Relaxed point defects in Ag2CdSiTeSe3 (Cm)

Each is one defect in a periodic cell, named by the atoms that it adds and removes. Nearby atoms may have rearranged, and its site needn't be the most stable one. Unless it was free, the lattice is the bulk crystal's, which may come from another functional.

Al in place of one Si atom (Ag24AlCd12Se36Si11Te12, charge -1), relaxed in r2SCAN+rVV10:
96
Lattice="12.7705 0 6.1425 -0.1826 -8.2721 -12.1463 -0.1826 8.2721 -12.1463" pbc="T T T"
Cd 1.74 -0.005 -21.284
Se 3.976 -0.004 -19.931
Te 7.892 0.005 -19.682
Ag -0.177 -2.253 -18.227
Ag 4.027 -1.908 -18.184
Ag 4.038 1.907 -18.191
Ag -0.176 2.245 -18.216
Se 6.113 -2.314 -16.677
Se 1.866 -1.831 -16.658
Se 1.873 1.829 -16.661
Se 6.117 2.315 -16.673
Cd 1.796 -4.138 -15.276
Si 1.75 0 -15.28
Cd 6.033 -0.001 -15.291
Cd 1.799 4.138 -15.28
Si 10.213 0.001 -15.231
Se 4.13 -4.133 -13.951
Se 4.132 4.117 -13.951
Se -0.103 -0.006 -13.946
Se 8.347 -0.004 -13.914
Te 7.94 -4.128 -13.677
Te 3.712 0.001 -13.689
Te 7.942 4.136 -13.675
Te 12.144 0 -13.62
Ag -0.081 1.897 -12.151
Ag -0.075 -6.394 -12.149
Ag 4.122 -6.002 -12.115
Ag 4.135 -2.253 -12.125
Ag -0.086 -1.902 -12.143
Ag 8.362 -1.892 -12.092
Ag 8.366 1.893 -12.102
Ag 4.14 2.246 -12.113
Ag 4.132 5.998 -12.13
Ag -0.079 6.391 -12.136
Se 6.2 -6.378 -10.639
Se 1.966 -5.972 -10.585
Se 1.975 -2.309 -10.603
Se 10.432 -2.308 -10.558
Se 6.199 -1.827 -10.579
Se 6.206 1.826 -10.578
Se 1.977 2.305 -10.601
Se 10.432 2.312 -10.555
Se 1.972 5.968 -10.591
Se 6.198 6.376 -10.633
Cd 6.123 -4.17 -9.23
Si 1.859 -4.141 -9.21
Si 10.296 -4.139 -9.168
Cd 1.903 -0.003 -9.209
Si 6.08 -0.001 -9.2
Cd 10.348 0.001 -9.168
Si 1.863 4.139 -9.212
Si 10.299 4.142 -9.166
Cd 6.13 4.165 -9.226
Se 0.005 -4.134 -7.878
Se 4.23 -0.006 -7.864
Se 0.008 4.12 -7.881
Se 8.448 -4.135 -7.84
Se 8.452 4.125 -7.834
Te 3.806 -4.116 -7.613
Te 12.242 -4.144 -7.556
Te 8.024 0 -7.585
Te 3.809 4.119 -7.614
Te 12.247 4.148 -7.556
Ag 0.01 -2.247 -6.069
Ag 0.009 2.245 -6.058
Ag 8.483 -6.023 -6.016
Ag 8.459 -2.257 -6.025
Ag 4.231 -1.884 -6.036
Ag 4.229 1.881 -6.046
Ag 8.457 2.248 -6.014
Ag 8.48 6.03 -6.023
Se 10.546 -6.446 -4.469
Se 6.298 -2.3 -4.5
Se 2.073 -1.825 -4.525
Se 10.524 -1.827 -4.483
Se 2.074 1.827 -4.524
Se 10.528 1.828 -4.485
Se 6.293 2.301 -4.499
Se 10.542 6.448 -4.466
Si 6.173 -4.145 -3.127
Cd 10.453 -4.144 -3.091
Si 1.959 0 -3.131
Cd 6.22 0.001 -3.081
Si 10.396 0.001 -3.095
Si 6.171 4.146 -3.128
Cd 10.455 4.144 -3.09
Se 0.106 -0.006 -1.813
Se 8.559 -0.004 -1.75
Te 3.888 0.002 -1.514
Te 12.347 0.003 -1.49
Ag 8.555 -1.898 0.068
Ag 8.555 1.901 0.054
Se 10.63 -2.303 1.6
Se 10.626 2.307 1.599
Al 6.242 0.001 2.951
Cd 10.515 0.003 3.036

Al in place of one Si atom (Ag24AlCd12Se36Si11Te12, atomic moments summing to 0.7 μB), relaxed in r2SCAN+rVV10:
96
Lattice="12.7705 0 6.1425 -0.1826 -8.2721 -12.1463 -0.1826 8.2721 -12.1463" pbc="T T T"
Cd 1.718 -0.007 -21.297
Se 3.966 -0.004 -19.94
Te 7.911 0.002 -19.69
Ag -0.189 -2.25 -18.223
Ag 4.023 -1.893 -18.185
Ag 4.034 1.896 -18.194
Ag -0.186 2.245 -18.213
Se 6.115 -2.315 -16.678
Se 1.861 -1.835 -16.662
Se 1.867 1.824 -16.664
Se 6.116 2.316 -16.677
Cd 1.787 -4.142 -15.279
Si 1.746 -0.004 -15.28
Cd 6.023 -0.001 -15.288
Cd 1.789 4.134 -15.285
Si 10.205 0.01 -15.23
Se 4.126 -4.132 -13.955
Se 4.127 4.116 -13.958
Se -0.103 -0.009 -13.942
Se 8.339 -0.004 -13.915
Te 7.939 -4.13 -13.68
Te 3.708 0.001 -13.687
Te 7.939 4.135 -13.677
Te 12.135 0.002 -13.619
Ag -0.07 -6.39 -12.145
Ag 4.125 -5.995 -12.126
Ag 4.131 -2.254 -12.126
Ag -0.082 -1.901 -12.138
Ag 8.358 -1.894 -12.099
Ag -0.081 1.896 -12.149
Ag 8.368 1.891 -12.106
Ag 4.136 2.248 -12.116
Ag 4.134 5.984 -12.136
Ag -0.076 6.39 -12.135
Se 6.2 -6.379 -10.637
Se 1.975 -5.978 -10.586
Se 1.977 -2.319 -10.597
Se 10.42 -2.308 -10.554
Se 6.195 -1.821 -10.582
Se 6.205 1.822 -10.583
Se 1.978 2.307 -10.599
Se 1.976 5.966 -10.594
Se 6.197 6.378 -10.636
Se 10.423 2.323 -10.549
Cd 6.111 -4.157 -9.243
Si 1.852 -4.149 -9.209
Si 10.298 -4.143 -9.17
Cd 1.889 -0.006 -9.213
Si 6.075 0.002 -9.197
Cd 10.351 0.006 -9.166
Si 1.853 4.138 -9.213
Cd 6.12 4.153 -9.241
Si 10.301 4.158 -9.166
Se 0 -4.141 -7.876
Se 4.219 -0.005 -7.864
Se 0.002 4.124 -7.877
Se 8.435 -4.159 -7.847
Se 8.438 4.145 -7.839
Te 3.808 -4.124 -7.609
Te 12.237 -4.145 -7.554
Te 8.024 -0.002 -7.582
Te 3.811 4.135 -7.613
Te 12.243 4.15 -7.553
Ag 0.008 -2.246 -6.073
Ag 4.222 1.884 -6.051
Ag 0.013 2.241 -6.059
Ag 8.485 -6.018 -6.018
Ag 8.462 -2.272 -6.036
Ag 4.225 -1.884 -6.039
Ag 8.454 2.257 -6.026
Ag 8.493 6.017 -6.02
Se 10.545 -6.441 -4.473
Se 6.297 -2.299 -4.51
Se 2.069 -1.83 -4.527
Se 10.522 -1.822 -4.489
Se 2.074 1.823 -4.521
Se 10.523 1.833 -4.492
Se 6.29 2.301 -4.509
Se 10.545 6.459 -4.469
Si 6.17 -4.136 -3.132
Cd 10.452 -4.132 -3.093
Si 1.964 -0.007 -3.132
Cd 6.219 -0.001 -3.091
Si 10.392 0.006 -3.1
Si 6.168 4.14 -3.132
Cd 10.454 4.143 -3.095
Se 0.115 -0.005 -1.806
Se 8.552 -0.005 -1.755
Te 3.897 0 -1.513
Te 12.34 0.003 -1.492
Ag 8.552 1.894 0.048
Ag 8.551 -1.896 0.059
Se 10.624 -2.291 1.593
Se 10.622 2.308 1.588
Al 6.24 0.001 2.945
Cd 10.55 0.009 3.019

Sb in place of one Te atom (Ag24Cd12SbSe36Si12Te11, charge -1), relaxed in r2SCAN+rVV10:
96
Lattice="12.7705 0 6.1425 -0.1826 -8.2721 -12.1463 -0.1826 8.2721 -12.1463" pbc="T T T"
Cd 1.555 0.004 -21.244
Se 4.029 0.001 -20.05
Te 7.843 0.005 -19.734
Ag -0.181 -2.25 -18.287
Ag -0.181 2.252 -18.277
Ag 4.024 -1.86 -18.208
Ag 4.025 1.869 -18.219
Se 6.094 -2.312 -16.671
Se 1.877 -1.833 -16.673
Se 1.879 1.84 -16.676
Se 6.09 2.322 -16.671
Cd 1.811 -4.12 -15.268
Si 1.765 0.004 -15.299
Cd 6.039 0.005 -15.271
Cd 1.81 4.127 -15.272
Si 10.28 0.007 -15.169
Se -0.093 -0.001 -13.97
Se 4.153 -4.144 -13.935
Se 8.329 -0.005 -13.938
Se 4.151 4.141 -13.937
Te 7.953 -4.12 -13.67
Te 3.712 0.011 -13.691
Te 7.951 4.132 -13.669
Sb 12.134 0.005 -13.482
Ag -0.082 -1.893 -12.156
Ag -0.081 1.897 -12.164
Ag -0.077 -6.387 -12.099
Ag 4.141 -6.014 -12.105
Ag 4.166 -2.24 -12.138
Ag 8.403 -1.858 -12.104
Ag 8.413 1.858 -12.12
Ag 4.168 2.25 -12.123
Ag 4.135 6.021 -12.118
Ag -0.088 6.397 -12.099
Se 6.219 -6.442 -10.585
Se 2 -5.955 -10.59
Se 1.998 -2.284 -10.63
Se 10.456 -2.34 -10.564
Se 6.227 -1.825 -10.586
Se 6.236 1.83 -10.59
Se 1.995 2.293 -10.628
Se 10.454 2.35 -10.563
Se 1.997 5.968 -10.597
Se 6.212 6.45 -10.588
Si 1.865 -4.117 -9.242
Cd 6.126 -4.135 -9.187
Si 10.295 -4.138 -9.153
Cd 1.906 0.005 -9.222
Si 6.095 0.004 -9.2
Cd 10.375 0.004 -9.234
Si 1.863 4.129 -9.245
Cd 6.127 4.14 -9.193
Si 10.295 4.149 -9.157
Se 0.019 -4.091 -7.911
Se 4.24 0 -7.869
Se 0.021 4.078 -7.909
Se 8.44 -4.153 -7.822
Se 8.44 4.149 -7.826
Te 12.249 -4.153 -7.551
Te 3.804 -4.127 -7.617
Te 8.059 0.006 -7.614
Te 3.8 4.146 -7.618
Te 12.248 4.165 -7.553
Ag 0.014 -2.241 -6.068
Ag 4.233 1.899 -6.059
Ag 8.458 -6.036 -6.005
Ag 8.465 -2.239 -6.038
Ag 4.231 -1.89 -6.046
Ag 0.007 2.239 -6.048
Ag 8.463 2.245 -6.028
Ag 8.461 6.04 -6.016
Se 10.509 -6.458 -4.491
Se 6.304 -2.297 -4.511
Se 2.074 -1.824 -4.52
Se 10.527 -1.829 -4.487
Se 2.079 1.835 -4.521
Se 10.529 1.837 -4.488
Se 6.301 2.308 -4.511
Se 10.506 6.468 -4.488
Cd 10.466 -4.176 -3.114
Si 6.184 -4.133 -3.126
Si 1.951 0.005 -3.132
Cd 6.224 0.004 -3.11
Si 10.405 0.004 -3.107
Si 6.184 4.142 -3.125
Cd 10.469 4.185 -3.114
Se 0.107 0.004 -1.793
Se 8.555 -0.003 -1.768
Te 3.902 0.009 -1.528
Te 12.351 0.005 -1.498
Ag 8.556 1.899 0.038
Ag 8.555 -1.895 0.051
Se 10.618 -2.293 1.596
Se 10.61 2.302 1.602
Si 6.259 0.003 2.956
Cd 10.544 0.002 3.005

Sb in place of one Te atom (Ag24Cd12SbSe36Si12Te11, charge +1), relaxed in r2SCAN+rVV10:
96
Lattice="12.7705 0 6.1425 -0.1826 -8.2721 -12.1463 -0.1826 8.2721 -12.1463" pbc="T T T"
Cd 1.69 0.003 -21.411
Se 4.043 0.009 -20.078
Te 7.857 -0.006 -19.773
Ag 4.082 -1.84 -18.245
Ag 4.108 1.844 -18.223
Ag -0.147 -2.233 -18.147
Ag -0.16 2.218 -18.137
Se 6.104 -2.294 -16.67
Se 1.93 -1.8 -16.675
Se 1.936 1.83 -16.669
Se 6.13 2.288 -16.65
Cd 1.781 -4.174 -15.322
Si 1.752 0.014 -15.268
Cd 1.783 4.193 -15.31
Cd 6.012 -0.008 -15.245
Si 10.227 -0.024 -15.229
Se 4.094 -4.121 -13.962
Se -0.119 0.005 -13.974
Se 4.101 4.094 -13.958
Se 8.351 -0.016 -13.923
Te 7.883 -4.136 -13.66
Te 3.685 -0.016 -13.652
Sb 12.248 -0.002 -13.585
Te 7.886 4.148 -13.649
Ag -0.1 -6.383 -12.174
Ag 4.197 -6.051 -12.202
Ag -0.088 -1.884 -12.176
Ag -0.08 1.901 -12.181
Ag 4.208 6.041 -12.228
Ag -0.079 6.393 -12.164
Ag 4.081 -2.28 -12.083
Ag 8.342 -1.885 -12.103
Ag 8.307 1.873 -12.124
Ag 4.065 2.236 -12.086
Se 2.015 -5.987 -10.702
Se 2.035 5.993 -10.699
Se 6.217 -6.435 -10.616
Se 1.91 -2.328 -10.557
Se 10.405 -2.301 -10.562
Se 6.175 -1.829 -10.584
Se 6.164 1.831 -10.578
Se 1.91 2.333 -10.55
Se 10.383 2.295 -10.578
Se 6.208 6.445 -10.613
Si 1.865 -4.222 -9.258
Si 1.867 4.23 -9.257
Si 10.286 -4.15 -9.187
Cd 6.103 -4.146 -9.2
Cd 1.875 -0.001 -9.16
Si 6.051 -0.001 -9.192
Cd 10.306 0.003 -9.162
Si 10.289 4.138 -9.192
Cd 6.101 4.153 -9.198
Se -0.057 -4.394 -7.964
Se -0.065 4.388 -7.973
Se 8.439 -4.14 -7.852
Se 8.439 4.125 -7.86
Se 4.208 -0.015 -7.848
Te 3.77 -4.168 -7.614
Te 12.238 -4.131 -7.586
Te 7.996 0.002 -7.575
Te 12.235 4.146 -7.584
Te 3.769 4.161 -7.611
Ag -0.046 -2.42 -6.25
Ag -0.064 2.426 -6.242
Ag 4.201 1.893 -6.053
Ag 8.458 -6.044 -6.047
Ag 8.47 -2.255 -6.029
Ag 4.197 -1.915 -6.038
Ag 8.467 2.256 -6.019
Ag 8.442 6.018 -6.048
Se 1.981 -1.821 -4.616
Se 1.981 1.835 -4.623
Se 10.523 -6.475 -4.493
Se 6.281 -2.332 -4.538
Se 10.534 -1.835 -4.481
Se 10.536 1.816 -4.49
Se 6.275 2.328 -4.54
Se 10.521 6.45 -4.518
Si 1.888 0.009 -3.222
Cd 6.189 -0.001 -3.173
Cd 10.314 4.137 -3.167
Cd 10.322 -4.155 -3.149
Si 6.141 -4.146 -3.134
Si 10.376 -0.006 -3.096
Si 6.133 4.146 -3.143
Se 0.069 0.001 -1.847
Se 8.508 -0.009 -1.797
Te 3.849 0.003 -1.626
Te 12.306 0.003 -1.453
Ag 8.566 -1.864 0.045
Ag 8.568 1.868 0.021
Se 10.637 -2.327 1.547
Se 10.628 2.315 1.554
Si 6.271 0.006 2.914
Cd 10.534 -0.012 2.931

Sb in place of one Te atom (Ag24Cd12SbSe36Si12Te11, atomic moments summing to 0.6 μB), relaxed in r2SCAN+rVV10:
96
Lattice="12.7705 0 6.1425 -0.1826 -8.2721 -12.1463 -0.1826 8.2721 -12.1463" pbc="T T T"
Cd 1.63 0.001 -21.342
Se 4.033 -0.004 -20.069
Te 7.847 0 -19.761
Ag -0.165 -2.222 -18.172
Ag 4.055 -1.864 -18.237
Ag 4.062 1.863 -18.246
Ag -0.159 2.218 -18.17
Se 6.098 -2.305 -16.674
Se 1.918 -1.82 -16.67
Se 1.923 1.831 -16.668
Se 6.099 2.304 -16.669
Cd 1.8 -4.151 -15.294
Si 1.767 0.005 -15.278
Cd 6.017 -0.002 -15.267
Cd 1.803 4.159 -15.291
Si 10.234 -0.007 -15.224
Se 4.128 -4.138 -13.95
Se -0.098 -0.003 -13.968
Se 8.331 -0.009 -13.944
Se 4.129 4.125 -13.947
Te 7.923 -4.133 -13.674
Te 3.7 0.003 -13.663
Te 7.923 4.133 -13.671
Sb 12.185 0.002 -13.565
Ag -0.108 -6.389 -12.158
Ag -0.098 -1.896 -12.162
Ag -0.09 1.895 -12.168
Ag 4.147 6.033 -12.158
Ag 4.14 -6.034 -12.146
Ag 4.115 -2.261 -12.121
Ag 8.354 -1.876 -12.12
Ag 8.365 1.861 -12.13
Ag 4.118 2.256 -12.107
Ag -0.104 6.389 -12.149
Se 1.984 -5.971 -10.651
Se 1.992 5.975 -10.651
Se 6.204 -6.444 -10.61
Se 1.946 -2.312 -10.6
Se 10.409 -2.308 -10.57
Se 6.195 -1.829 -10.593
Se 6.203 1.828 -10.595
Se 1.948 2.315 -10.594
Se 10.411 2.31 -10.572
Se 6.204 6.445 -10.608
Si 1.85 -4.171 -9.248
Cd 6.112 -4.144 -9.206
Si 10.291 -4.142 -9.184
Cd 1.898 0 -9.21
Si 6.077 0 -9.204
Cd 10.349 0.002 -9.18
Cd 6.117 4.143 -9.209
Si 10.295 4.142 -9.186
Si 1.855 4.176 -9.246
Se -0.023 -4.25 -7.913
Se 8.44 -4.144 -7.852
Se 4.226 -0.004 -7.869
Se 8.443 4.128 -7.854
Se -0.019 4.241 -7.909
Te 3.783 -4.143 -7.627
Te 12.24 -4.139 -7.579
Te 8.026 0.002 -7.595
Te 3.789 4.148 -7.626
Te 12.241 4.145 -7.579
Ag -0.008 -2.309 -6.152
Ag 4.214 -1.896 -6.056
Ag 4.213 1.894 -6.062
Ag -0.017 2.306 -6.141
Ag 8.438 -6.036 -6.04
Ag 8.457 -2.252 -6.038
Ag 8.457 2.249 -6.026
Ag 8.441 6.024 -6.05
Se 2.035 -1.827 -4.57
Se 2.034 1.833 -4.571
Se 10.504 -6.46 -4.502
Se 6.287 -2.313 -4.528
Se 10.521 -1.831 -4.49
Se 10.526 1.827 -4.492
Se 6.285 2.311 -4.528
Se 10.503 6.451 -4.506
Si 1.92 0.003 -3.18
Cd 10.405 -4.157 -3.132
Si 6.162 -4.14 -3.136
Cd 6.208 -0.001 -3.135
Si 10.393 -0.002 -3.104
Si 6.161 4.14 -3.139
Cd 10.41 4.151 -3.131
Se 0.08 -0.004 -1.835
Se 8.536 -0.01 -1.781
Te 3.868 0.004 -1.572
Te 12.336 0.002 -1.488
Ag 8.548 -1.895 0.038
Ag 8.547 1.884 0.028
Se 10.622 -2.313 1.559
Se 10.614 2.313 1.563
Si 6.261 0.001 2.928
Cd 10.531 -0.002 2.95

Bi in place of one Te atom (Ag12BiCd6Se18Si6Te5, charge +1), relaxed in r2SCAN+rVV10:
48
Lattice="8.3615 -4.1361 -6.0269 4.3177 -8.2721 6.0963 -4.3177 -8.2721 -6.0963" pbc="T T T"
Cd 6.097 -12.409 -9.168
Se 4.168 -8.526 -7.925
Bi 3.868 -12.409 -7.397
Ag 0.049 -10.527 -6.183
Ag 4.201 -6.584 -6.209
Ag 4.292 -14.842 -5.817
Ag 4.329 -9.98 -5.832
Se 6.223 -18.877 -4.572
Se -2.074 -10.556 -4.601
Se -2.126 -5.988 -4.611
Se 6.232 -5.955 -4.581
Se 2.013 -14.698 -4.538
Se 6.408 -14.215 -4.485
Se 6.425 -10.58 -4.466
Se 2.05 -10.109 -4.546
Se 2.134 -6.446 -4.539
Cd 6.11 -16.587 -3.194
Si 1.964 -8.266 -3.159
Cd 6.12 -8.218 -3.163
Cd 1.959 -4.118 -3.159
Cd 1.984 -12.396 -3.117
Si 6.197 -12.403 -3.078
Si 6.159 -4.148 -3.143
Cd 10.437 -12.405 -3.013
Se 0.111 -8.25 -1.862
Se 4.33 -12.395 -1.793
Se 8.512 -8.011 -1.83
Se 4.284 -4.164 -1.836
Te 3.871 -16.502 -1.54
Te -0.344 -12.428 -1.525
Te 3.882 -8.303 -1.515
Te -0.356 -4.112 -1.549
Te 8.124 -12.394 -1.403
Ag 0.174 -10.145 -0.092
Ag 8.505 -9.94 -0.098
Ag 0.183 -6.365 -0.066
Ag 0.075 -14.71 0.036
Ag 4.394 -14.268 0.039
Ag 4.253 -6.02 0.002
Ag 4.263 -10.551 0.09
Ag 0.109 -1.878 0.072
Se 6.396 -10.08 1.531
Se 2.102 -10.591 1.608
Se 2.136 -5.954 1.607
Si 2.06 -12.481 2.9
Si 6.248 -8.275 2.938
Si 2.091 -4.066 2.902
Se 4.422 -8.301 4.291

Bi in place of one Te atom (Ag24BiCd12Se36Si12Te11, charge -1), relaxed in r2SCAN+rVV10:
96
Lattice="12.7705 0 6.1425 -0.1826 -8.2721 -12.1463 -0.1826 8.2721 -12.1463" pbc="T T T"
Cd 1.478 0.003 -21.139
Se 4.025 0.01 -20.081
Te 7.833 0.007 -19.723
Ag -0.067 2.237 -18.369
Ag 4.021 -1.852 -18.268
Ag -0.108 -2.664 -18.165
Ag 4.005 1.859 -18.248
Se 6.056 -2.324 -16.682
Se 1.899 -1.824 -16.676
Se 6.064 2.339 -16.685
Se 1.896 1.853 -16.647
Cd 1.788 -4.116 -15.267
Si 1.739 0.009 -15.288
Cd 5.953 0.01 -15.311
Si 10.237 -0.002 -15.164
Cd 1.79 4.143 -15.243
Se -0.128 -0.01 -13.982
Se 8.253 0.005 -13.984
Se 4.13 -4.16 -13.934
Se 4.147 4.155 -13.934
Te 7.934 -4.074 -13.674
Te 3.678 -0.012 -13.676
Te 7.934 4.086 -13.655
Bi 12.038 -0.203 -13.281
Ag -0.089 -1.895 -12.161
Ag -0.083 1.89 -12.173
Ag 4.223 2.244 -12.155
Ag -0.058 -6.412 -12.079
Ag 4.111 -6.012 -12.073
Ag 4.181 -2.268 -12.13
Ag 8.423 -1.783 -12.095
Ag 8.467 1.786 -12.09
Ag 4.153 6.027 -12.108
Ag -0.069 6.397 -12.052
Se 2.025 2.289 -10.679
Se 6.226 -6.431 -10.598
Se 10.456 -2.378 -10.556
Se 1.995 -2.287 -10.631
Se 6.236 -1.836 -10.586
Se 6.258 1.827 -10.593
Se 10.526 2.373 -10.605
Se 2.017 5.99 -10.573
Se 6.237 6.458 -10.596
Se 1.987 -5.979 -10.533
Cd 10.368 0.024 -9.298
Si 1.87 4.113 -9.285
Si 1.855 -4.107 -9.231
Cd 6.123 -4.143 -9.178
Cd 1.898 0.018 -9.238
Si 6.096 -0.001 -9.208
Cd 6.107 4.148 -9.206
Si 10.294 4.147 -9.166
Si 10.274 -4.158 -9.12
Se -0.018 3.983 -8.023
Se 0.014 -4.057 -7.892
Se 4.24 -0.002 -7.883
Se 8.427 -4.154 -7.786
Se 8.429 4.127 -7.847
Te 3.796 -4.11 -7.608
Te 8.075 -0.004 -7.642
Te 3.782 4.122 -7.628
Te 12.242 -4.174 -7.533
Te 12.229 4.177 -7.534
Ag 0.016 -2.174 -6.065
Ag 4.234 1.882 -6.059
Ag 8.46 -6.054 -5.971
Ag 8.483 -2.211 -6.022
Ag 4.238 -1.868 -6.036
Ag 8.443 2.224 -6.04
Ag -0.019 2.33 -5.975
Ag 8.41 6.011 -6.041
Se 10.523 -6.452 -4.469
Se 6.312 -2.285 -4.502
Se 2.081 -1.821 -4.508
Se 10.538 -1.829 -4.462
Se 2.082 1.836 -4.515
Se 10.517 1.827 -4.504
Se 6.295 2.298 -4.505
Se 10.467 6.492 -4.532
Cd 10.396 4.197 -3.181
Cd 10.449 -4.168 -3.087
Si 6.176 -4.126 -3.126
Si 1.954 0.007 -3.121
Cd 6.231 0.005 -3.088
Si 10.411 0.013 -3.096
Si 6.16 4.137 -3.126
Se 0.114 -0.01 -1.779
Se 8.567 0.001 -1.751
Te 3.902 0.015 -1.517
Te 12.359 0.066 -1.484
Ag 8.579 -1.935 0.015
Ag 8.564 1.947 0
Se 10.62 -2.285 1.599
Se 10.575 2.281 1.637
Si 6.269 0.014 2.941
Cd 10.547 -0.021 3.034

Bi in place of one Te atom (Ag24BiCd12Se36Si12Te11, atomic moments summing to 0.7 μB), relaxed in r2SCAN+rVV10:
96
Lattice="12.7705 0 6.1425 -0.1826 -8.2721 -12.1463 -0.1826 8.2721 -12.1463" pbc="T T T"
Cd 1.602 0.008 -21.277
Se 4.053 0.001 -20.083
Te 7.867 0.007 -19.755
Ag 4.098 -1.846 -18.261
Ag 4.11 1.858 -18.274
Ag -0.091 -2.466 -18.061
Ag -0.092 2.467 -18.047
Se 6.111 -2.305 -16.663
Se 1.972 -1.82 -16.653
Se 1.982 1.833 -16.652
Se 6.11 2.31 -16.659
Cd 1.807 -4.157 -15.282
Si 1.773 0.006 -15.265
Cd 5.989 0 -15.265
Cd 1.806 4.167 -15.283
Si 10.255 -0.002 -15.196
Se -0.102 -0.001 -13.976
Se 8.314 -0.006 -13.961
Se 4.135 -4.137 -13.939
Se 4.136 4.133 -13.939
Te 7.925 -4.125 -13.664
Te 7.926 4.137 -13.664
Te 3.699 -0.001 -13.644
Bi 12.18 0.005 -13.345
Ag -0.079 -1.896 -12.165
Ag -0.074 1.899 -12.172
Ag -0.071 -6.388 -12.134
Ag 4.158 -6.032 -12.13
Ag 4.14 -2.27 -12.106
Ag 8.374 -1.849 -12.126
Ag 8.38 1.848 -12.145
Ag 4.141 2.263 -12.104
Ag 4.159 6.04 -12.146
Ag -0.07 6.396 -12.131
Se 6.235 -6.436 -10.607
Se 2.011 -5.979 -10.623
Se 1.966 -2.309 -10.599
Se 10.419 -2.322 -10.569
Se 6.218 -1.827 -10.588
Se 6.223 1.829 -10.591
Se 1.968 2.311 -10.599
Se 10.414 2.329 -10.573
Se 2.013 5.992 -10.621
Se 6.228 6.449 -10.607
Si 1.864 -4.163 -9.245
Cd 6.114 -4.142 -9.201
Si 10.294 -4.149 -9.169
Cd 1.902 0.002 -9.2
Si 6.088 0.002 -9.202
Cd 10.347 0.004 -9.204
Cd 6.113 4.147 -9.207
Si 1.87 4.171 -9.25
Si 10.294 4.154 -9.172
Se -0.034 -4.248 -7.952
Se -0.03 4.238 -7.956
Se 4.236 -0.002 -7.872
Se 8.443 -4.14 -7.843
Se 8.441 4.135 -7.846
Te 3.79 -4.128 -7.616
Te 12.247 -4.144 -7.567
Te 8.039 0.005 -7.599
Te 3.793 4.143 -7.615
Te 12.246 4.155 -7.568
Ag 0.001 -2.343 -6.169
Ag 4.222 1.885 -6.056
Ag -0.009 2.345 -6.149
Ag 8.456 -6.029 -6.024
Ag 8.473 -2.246 -6.034
Ag 4.22 -1.879 -6.042
Ag 8.469 2.249 -6.022
Ag 8.462 6.029 -6.04
Se 2.034 -1.823 -4.57
Se 2.037 1.835 -4.57
Se 10.521 -6.469 -4.501
Se 6.3 -2.311 -4.528
Se 10.539 -1.823 -4.488
Se 10.541 1.823 -4.49
Se 6.294 2.316 -4.527
Se 10.522 6.469 -4.506
Cd 10.38 -4.161 -3.157
Si 1.935 0.006 -3.175
Cd 10.38 4.161 -3.16
Si 6.167 -4.134 -3.13
Cd 6.22 0.003 -3.141
Si 10.408 0.001 -3.094
Si 6.166 4.14 -3.131
Se 0.103 0.003 -1.82
Se 8.548 -0.003 -1.781
Te 3.889 0.009 -1.573
Te 12.348 0.005 -1.471
Ag 8.574 -1.884 0.04
Ag 8.579 1.889 0.023
Se 10.641 -2.309 1.567
Se 10.631 2.312 1.572
Si 6.288 0.006 2.928
Cd 10.557 -0.003 2.962

Cu in place of one Cd atom (Ag24Cd11CuSe36Si12Te12, charge -1), relaxed in r2SCAN+rVV10:
96
Lattice="12.7705 0 6.1425 -0.1826 -8.2721 -12.1463 -0.1826 8.2721 -12.1463" pbc="T T T"
Cu 1.723 -0.002 -21.379
Se 3.872 -0.008 -20.157
Te 7.775 0.002 -19.736
Ag -0.191 -2.141 -18.265
Ag 4.046 1.756 -18.256
Ag -0.2 2.132 -18.254
Ag 4.053 -1.767 -18.248
Se 6.084 -2.304 -16.659
Se 1.891 -1.82 -16.687
Se 1.889 1.818 -16.685
Se 6.075 2.303 -16.66
Cd 1.818 -4.124 -15.285
Si 1.78 -0.002 -15.289
Cd 1.817 4.122 -15.284
Cd 6.095 0 -15.242
Si 10.3 0 -15.232
Se 4.14 -4.164 -13.921
Se -0.067 -0.008 -13.942
Se 8.43 -0.01 -13.903
Se 4.139 4.153 -13.921
Te 12.361 0.001 -13.804
Te 7.945 -4.133 -13.676
Te 3.732 0.003 -13.68
Te 7.945 4.134 -13.677
Ag -0.069 1.9 -12.151
Ag -0.002 -6.385 -12.094
Ag 4.04 -6.017 -12.054
Ag 4.124 -2.254 -12.123
Ag -0.073 -1.911 -12.139
Ag 8.373 -1.893 -12.085
Ag 8.374 1.883 -12.103
Ag 4.12 2.252 -12.111
Ag 4.046 6.015 -12.066
Ag -0.005 6.38 -12.085
Se 6.18 -6.453 -10.596
Se 1.98 -2.364 -10.592
Se 10.449 -2.313 -10.554
Se 6.2 -1.837 -10.578
Se 6.205 1.832 -10.58
Se 10.44 2.31 -10.555
Se 1.976 2.364 -10.593
Se 6.179 6.449 -10.597
Se 1.976 -6.124 -10.459
Se 1.982 6.124 -10.462
Cd 1.905 -0.001 -9.27
Si 1.86 -4.218 -9.211
Cd 6.109 -4.163 -9.185
Si 10.314 -4.143 -9.164
Si 6.08 -0.002 -9.201
Cd 10.374 -0.002 -9.162
Si 10.314 4.14 -9.165
Si 1.859 4.218 -9.213
Cd 6.108 4.157 -9.187
Se 0.013 -4.161 -7.859
Se 4.22 -0.006 -7.88
Se 0.012 4.151 -7.863
Se 8.454 -4.157 -7.84
Se 8.453 4.141 -7.842
Te 3.802 -4.176 -7.588
Te 12.263 -4.163 -7.552
Te 8.031 -0.001 -7.594
Te 3.8 4.174 -7.589
Te 12.261 4.163 -7.55
Ag 0.005 -2.24 -6.087
Ag 4.209 -1.903 -6.061
Ag 4.214 1.894 -6.067
Ag 0.001 2.24 -6.078
Ag 8.443 -6.052 -6.002
Ag 8.459 -2.26 -6.033
Ag 8.459 2.249 -6.025
Ag 8.449 6.043 -6.019
Se 10.535 -6.452 -4.504
Se 6.288 -2.309 -4.515
Se 2.059 -1.824 -4.525
Se 10.523 -1.833 -4.486
Se 2.061 1.824 -4.525
Se 10.528 1.833 -4.486
Se 6.288 2.309 -4.515
Se 10.53 6.453 -4.505
Cd 10.482 -4.164 -3.092
Si 6.163 -4.139 -3.122
Si 1.937 -0.001 -3.125
Cd 6.212 -0.001 -3.109
Si 10.398 0 -3.105
Si 6.164 4.138 -3.122
Cd 10.48 4.165 -3.094
Se 0.089 -0.006 -1.787
Se 8.55 -0.005 -1.764
Te 3.891 0.004 -1.522
Te 12.362 0.002 -1.518
Ag 8.537 -1.901 0.06
Ag 8.538 1.895 0.053
Se 10.614 -2.299 1.596
Se 10.611 2.298 1.596
Si 6.172 -0.003 2.955
Cd 10.507 0 3.026
